Relaxed structures: P-421c Pd4Se(001) on Fm-3m NaCl(100)

5 cells of Pd4Se(001) on 9 of NaCl(100), with [120] along [011]; the film is strained by +0.2% and +0.2% in the plane and −0.1% along its normal. The learned potential PET-MAD placed the film on the substrate, for up to three pairs of terminations. DFT then relaxed up to 6 Å on each side of the interface, with the rest of the substrate held and the rest of the film rigid, and the same atoms of each slab alone.

The interface (63 Cl, 63 Na, 100 Pd and 25 Se atoms), relaxed in r2SCAN+rVV10:
251
Lattice="11.7764 0 0 0 11.7764 0 0 0 46.08" pbc="T T F"
Cl 1.966 1.96 6.78
Cl 5.891 1.96 6.78
Cl 9.816 1.96 6.78
Cl 1.966 5.886 6.78
Cl 5.891 5.886 6.78
Cl 9.816 5.886 6.78
Cl 1.966 9.811 6.78
Cl 5.891 9.811 6.78
Cl 9.816 9.811 6.78
Na 0.003 -0.001 6.886
Na 3.929 -0.001 6.886
Na 7.854 -0.001 6.886
Na 0.003 3.925 6.886
Na 3.929 3.925 6.886
Na 7.854 3.925 6.886
Na 0.003 7.85 6.886
Na 3.929 7.85 6.886
Na 7.854 7.85 6.886
Cl 0.003 -0.001 9.625
Cl 3.928 -0.001 9.625
Cl 7.853 -0.001 9.625
Na 1.974 1.968 9.594
Na 5.899 1.968 9.594
Na 9.825 1.968 9.594
Cl 0.003 3.925 9.625
Cl 3.928 3.925 9.625
Cl 7.853 3.925 9.625
Na 1.974 5.893 9.594
Na 5.899 5.893 9.594
Na 9.825 5.893 9.594
Cl 0.003 7.85 9.625
Cl 3.928 7.85 9.625
Cl 7.853 7.85 9.625
Na 1.974 9.819 9.594
Na 5.899 9.819 9.594
Na 9.825 9.819 9.594
Na 0 0 12.392
Na 3.925 0 12.392
Na 7.851 0 12.392
Cl 1.963 1.963 12.392
Cl 5.888 1.963 12.392
Cl 9.814 1.963 12.392
Na 0 3.925 12.392
Na 3.925 3.925 12.392
Na 7.851 3.925 12.392
Cl 1.963 5.888 12.392
Cl 5.888 5.888 12.392
Cl 9.814 5.888 12.392
Na 0 7.851 12.392
Na 3.925 7.851 12.392
Na 7.851 7.851 12.392
Cl 1.963 9.814 12.392
Cl 5.888 9.814 12.392
Cl 9.814 9.814 12.392
Cl 0 0 15.168
Cl 3.925 0 15.168
Cl 7.851 0 15.168
Na 1.963 1.963 15.168
Na 5.888 1.963 15.168
Na 9.814 1.963 15.168
Cl 0 3.925 15.168
Cl 3.925 3.925 15.168
Cl 7.851 3.925 15.168
Na 1.963 5.888 15.168
Na 5.888 5.888 15.168
Na 9.814 5.888 15.168
Cl 0 7.851 15.168
Cl 3.925 7.851 15.168
Cl 7.851 7.851 15.168
Na 1.963 9.814 15.168
Na 5.888 9.814 15.168
Na 9.814 9.814 15.168
Na 0 0 17.943
Na 3.925 0 17.943
Na 7.851 0 17.943
Cl 1.963 1.963 17.943
Cl 5.888 1.963 17.943
Cl 9.814 1.963 17.943
Na 0 3.925 17.943
Na 3.925 3.925 17.943
Na 7.851 3.925 17.943
Cl 1.963 5.888 17.943
Cl 5.888 5.888 17.943
Cl 9.814 5.888 17.943
Na 0 7.851 17.943
Na 3.925 7.851 17.943
Na 7.851 7.851 17.943
Cl 1.963 9.814 17.943
Cl 5.888 9.814 17.943
Cl 9.814 9.814 17.943
Na 9.81 9.809 20.64
Cl 7.85 0.018 20.71
Na 1.954 1.976 20.718
Na 5.879 1.958 20.736
Cl 3.932 3.925 20.716
Cl 7.859 3.919 20.716
Cl 11.757 3.936 20.726
Na 1.97 5.883 20.715
Cl 0.017 7.846 20.72
Cl 7.83 7.838 20.714
Cl 3.929 7.869 20.732
Na 5.9 9.826 20.742
Cl 0.013 11.773 20.728
Cl 3.908 11.764 20.729
Na 9.827 1.953 20.766
Na 5.883 5.882 20.753
Na 9.809 5.903 20.753
Na 1.953 9.81 20.779
Cl 9.808 9.781 23.29
Na 7.858 3.923 23.429
Na 3.919 0.004 23.469
Na 7.863 0.014 23.476
Cl 5.867 1.947 23.52
Cl 1.915 2.002 23.47
Na 3.927 3.912 23.492
Na 11.76 3.95 23.492
Cl 2.011 5.897 23.463
Na -0.001 7.832 23.494
Na 3.929 7.857 23.468
Na 7.832 7.853 23.492
Cl 5.913 9.857 23.548
Na 0 11.765 23.512
Cl 9.838 1.939 23.627
Cl 5.896 5.861 23.583
Cl 9.78 5.905 23.574
Cl 1.95 9.803 23.741
Se 0.314 5.62 26.345
Se 3.051 0.724 26.389
Se 7.635 3.148 26.357
Se 4.95 8.021 26.381
Se 9.899 10.27 26.401
Pd 10.1 0.786 27.221
Pd 3.012 3.032 27.246
Pd 0.259 3.335 27.245
Pd 7.714 5.438 27.242
Pd 4.957 5.709 27.223
Pd 9.665 7.989 27.25
Pd 2.566 10.251 27.205
Pd 7.329 0.918 27.283
Pd 0.652 7.853 27.268
Pd 5.344 10.257 27.263
Pd 1.267 0.825 28.096
Pd 5.953 3.236 28.124
Pd 2.011 5.532 28.111
Pd 6.713 7.937 28.105
Pd 9.136 3.222 28.234
Pd 10.626 5.543 28.245
Pd 8.319 10.222 28.237
Pd 4.451 0.918 28.309
Pd 3.532 7.842 28.296
Pd 11.439 10.328 28.259
Se 11.116 1.994 29.087
Se 3.981 4.385 29.062
Se 8.637 6.761 29.094
Se 1.601 9.101 29.147
Se 6.382 11.427 29.151
Pd 9.827 0.077 29.998
Pd 7.534 1.672 29.991
Pd 2.767 2.413 29.994
Pd 0.488 3.997 29.99
Pd 7.493 4.756 29.988
Pd 5.208 6.344 29.983
Pd 0.439 7.091 29.989
Pd 9.921 8.689 30.004
Pd 5.139 9.451 29.982
Pd 2.836 11.078 29.959
Pd 9.828 2.984 31.035
Pd 5.216 3.423 31.024
Pd 2.761 5.334 31.028
Pd 9.925 5.772 31.037
Pd 5.115 0.635 31.072
Pd 0.509 1.062 31.052
Pd 7.466 7.694 31.053
Pd 2.859 8.118 31.07
Pd 0.405 10.069 31.073
Pd 7.577 10.463 31.071
Se 2.81 0.843 31.922
Se 7.521 3.199 31.922
Se 0.455 5.554 31.922
Se 5.166 7.909 31.922
Se 9.876 10.264 31.922
Pd 10.095 0.773 32.801
Pd 7.305 0.915 32.803
Pd 3.03 3.128 32.801
Pd 0.239 3.27 32.803
Pd 7.74 5.484 32.801
Pd 4.95 5.625 32.803
Pd 0.674 7.839 32.801
Pd 9.66 7.981 32.803
Pd 5.385 10.194 32.801
Pd 2.594 10.336 32.803
Pd 1.237 0.827 33.879
Pd 4.382 0.86 33.879
Pd 5.947 3.182 33.879
Pd 9.092 3.215 33.879
Pd 10.658 5.537 33.879
Pd 2.026 5.57 33.879
Pd 3.592 7.893 33.879
Pd 6.737 7.926 33.879
Pd 8.303 10.248 33.879
Pd 11.448 10.281 33.879
Se 11.054 2.022 34.733
Se 3.988 4.377 34.733
Se 8.699 6.733 34.733
Se 1.633 9.088 34.733
Se 6.344 11.443 34.733
Pd 9.86 0.039 35.63
Pd 7.538 1.649 35.627
Pd 2.794 2.394 35.63
Pd 0.472 4.005 35.627
Pd 7.504 4.75 35.63
Pd 5.183 6.36 35.627
Pd 0.439 7.105 35.63
Pd 9.893 8.715 35.627
Pd 5.149 9.46 35.63
Pd 2.828 11.07 35.627
Pd 5.121 0.597 36.658
Pd 0.5 1.096 36.656
Pd 9.832 2.952 36.658
Pd 5.21 3.451 36.656
Pd 2.766 5.307 36.658
Pd 9.921 5.806 36.656
Pd 7.476 7.663 36.658
Pd 2.855 8.162 36.656
Pd 0.411 10.018 36.658
Pd 7.566 10.517 36.656
Se 2.812 0.84 37.656
Se 7.523 3.195 37.656
Se 0.457 5.551 37.656
Se 5.167 7.906 37.656
Se 9.878 10.261 37.656
Pd 10.148 0.772 38.474
Pd 7.251 0.906 38.476
Pd 3.082 3.127 38.474
Pd 0.186 3.261 38.476
Pd 7.793 5.483 38.474
Pd 4.896 5.617 38.476
Pd 0.727 7.838 38.474
Pd 9.607 7.972 38.476
Pd 5.438 10.193 38.474
Pd 2.541 10.327 38.476
Pd 4.563 0.798 39.311
Pd 1.06 0.875 39.304
Pd 5.77 3.23 39.304
Pd 9.273 3.153 39.311
Pd 2.208 5.508 39.311
Pd 10.481 5.586 39.304
Pd 3.415 7.941 39.304
Pd 6.918 7.863 39.311
Pd 11.629 10.219 39.311
Pd 8.126 10.296 39.304

The strained slab of P-421c Pd4Se(001) alone (100 Pd and 25 Se atoms), relaxed in r2SCAN+rVV10:
125
Lattice="11.7764 0 0 0 11.7764 0 0 0 26.88" pbc="T T F"
Se 2.813 0.842 6.962
Se 7.519 3.2 6.962
Se 0.45 5.557 6.962
Se 5.162 7.911 6.962
Se 9.877 10.265 6.962
Pd 10.073 0.732 7.92
Pd 7.325 0.958 7.921
Pd 3.005 3.086 7.921
Pd 0.257 3.314 7.92
Pd 7.716 5.443 7.921
Pd 4.968 5.668 7.921
Pd 0.651 7.799 7.921
Pd 9.678 8.022 7.921
Pd 5.361 10.154 7.921
Pd 2.612 10.377 7.921
Pd 1.232 0.832 8.822
Pd 4.388 0.859 8.826
Pd 5.942 3.187 8.824
Pd 9.098 3.213 8.823
Pd 10.652 5.542 8.826
Pd 2.032 5.569 8.822
Pd 3.587 7.896 8.826
Pd 6.742 7.925 8.824
Pd 8.298 10.252 8.824
Pd 11.453 10.28 8.826
Se 11.053 2.022 9.754
Se 3.986 4.378 9.754
Se 8.696 6.733 9.755
Se 1.631 9.088 9.756
Se 6.343 11.443 9.755
Pd 9.841 0.039 10.643
Pd 7.554 1.651 10.643
Pd 2.776 2.394 10.644
Pd 0.489 4.005 10.643
Pd 7.487 4.749 10.643
Pd 5.199 6.36 10.643
Pd 0.421 7.104 10.643
Pd 9.909 8.716 10.643
Pd 5.131 9.46 10.644
Pd 2.843 11.071 10.643
Pd 5.115 0.632 11.693
Pd 0.504 1.057 11.692
Pd 9.826 2.987 11.693
Pd 5.215 3.413 11.691
Pd 2.76 5.343 11.693
Pd 9.925 5.768 11.692
Pd 7.47 7.698 11.693
Pd 2.859 8.123 11.692
Pd 0.404 10.054 11.693
Pd 7.57 10.478 11.692
Se 2.809 0.844 12.57
Se 7.519 3.199 12.57
Se 0.454 5.554 12.57
Se 5.164 7.909 12.57
Se 9.875 10.265 12.57
Pd 10.094 0.773 13.449
Pd 3.028 3.129 13.449
Pd 7.739 5.484 13.449
Pd 0.673 7.839 13.449
Pd 5.383 10.194 13.449
Pd 7.303 0.915 13.451
Pd 0.238 3.27 13.451
Pd 4.948 5.625 13.451
Pd 9.659 7.981 13.451
Pd 2.593 10.336 13.451
Pd 1.236 0.827 14.527
Pd 4.38 0.86 14.527
Pd 5.946 3.183 14.527
Pd 9.091 3.215 14.527
Pd 10.657 5.538 14.527
Pd 2.025 5.571 14.527
Pd 3.591 7.893 14.527
Pd 6.736 7.926 14.527
Pd 8.301 10.248 14.527
Pd 11.446 10.281 14.527
Se 11.053 2.022 15.381
Se 3.987 4.378 15.381
Se 8.697 6.733 15.381
Se 1.631 9.088 15.381
Se 6.342 11.443 15.381
Pd 9.858 0.039 16.278
Pd 7.537 1.649 16.275
Pd 2.792 2.394 16.278
Pd 0.471 4.005 16.275
Pd 7.503 4.75 16.278
Pd 5.181 6.36 16.275
Pd 0.437 7.105 16.278
Pd 9.892 8.715 16.275
Pd 5.148 9.46 16.278
Pd 2.826 11.07 16.275
Pd 5.12 0.597 17.306
Pd 0.498 1.096 17.304
Pd 9.83 2.952 17.306
Pd 5.209 3.451 17.304
Pd 2.764 5.308 17.306
Pd 9.919 5.806 17.304
Pd 7.475 7.663 17.306
Pd 2.853 8.162 17.304
Pd 0.409 10.018 17.306
Pd 7.564 10.517 17.304
Se 2.811 0.84 18.304
Se 7.521 3.196 18.304
Se 0.455 5.551 18.304
Se 5.166 7.906 18.304
Se 9.876 10.261 18.304
Pd 10.147 0.772 19.123
Pd 7.25 0.906 19.125
Pd 3.081 3.128 19.123
Pd 0.184 3.261 19.125
Pd 7.791 5.483 19.123
Pd 4.895 5.617 19.125
Pd 0.726 7.838 19.123
Pd 9.605 7.972 19.125
Pd 5.436 10.193 19.123
Pd 2.539 10.327 19.125
Pd 4.561 0.798 19.959
Pd 1.058 0.875 19.953
Pd 5.769 3.231 19.953
Pd 9.272 3.153 19.959
Pd 2.206 5.508 19.959
Pd 10.479 5.586 19.953
Pd 3.413 7.941 19.953
Pd 6.917 7.864 19.959
Pd 11.627 10.219 19.959
Pd 8.124 10.296 19.953
